Relaxed structures: Pnnm Pd2B(010) on I4/mmm Ca4Bi2O(001)

3 cells of Pd2B(010) on 2 of Ca4Bi2O(001), with [100] along [010]; the film is strained by +0.4% and +0.4% in the plane and −0.4% along its normal. The learned potential PET-MAD placed the film on the substrate, for up to three pairs of terminations. DFT then relaxed up to 6 Å on each side of the interface, with the rest of the substrate held and the rest of the film rigid, and the same atoms of each slab alone.

The strained slab of Pnnm Pd2B(010) alone (15 B and 30 Pd atoms), relaxed in r2SCAN+rVV10:
45
Lattice="4.7218 0 0 0 9.4436 0 0 0 25.6" pbc="T T F"
Pd 2.226 2.359 7.142
Pd 2.226 5.507 7.142
Pd 2.226 8.655 7.142
B 1.028 0.785 7.71
B 1.028 3.933 7.71
B 1.028 7.081 7.71
Pd 4.6 2.359 8.487
Pd 4.599 5.507 8.487
Pd 4.599 8.655 8.487
Pd 2.242 0.785 9.504
Pd 2.242 3.933 9.504
Pd 2.242 7.081 9.504
B 3.412 2.359 10.266
B 3.412 5.507 10.267
B 3.412 8.655 10.266
Pd 4.573 0.785 11.046
Pd 4.573 3.933 11.046
Pd 4.573 7.081 11.046
Pd 2.212 2.36 12.01
Pd 2.212 5.508 12.01
Pd 2.212 8.655 12.01
B 1.065 0.786 12.79
B 1.065 3.933 12.79
B 1.065 7.081 12.79
Pd 4.623 2.359 13.583
Pd 4.623 5.506 13.583
Pd 4.623 8.654 13.583
Pd 2.267 0.785 14.546
Pd 2.267 3.933 14.546
Pd 2.267 7.081 14.546
B 3.418 2.36 15.347
B 3.418 5.508 15.347
B 3.418 8.655 15.347
Pd 4.608 0.786 16.081
Pd 4.608 3.934 16.081
Pd 4.608 7.082 16.081
Pd 2.262 2.36 17.14
Pd 2.262 5.508 17.14
Pd 2.262 8.656 17.14
B 1.083 0.786 17.892
B 1.083 3.933 17.892
B 1.083 7.081 17.892
Pd 4.643 2.359 18.508
Pd 4.643 5.507 18.508
Pd 4.643 8.655 18.508
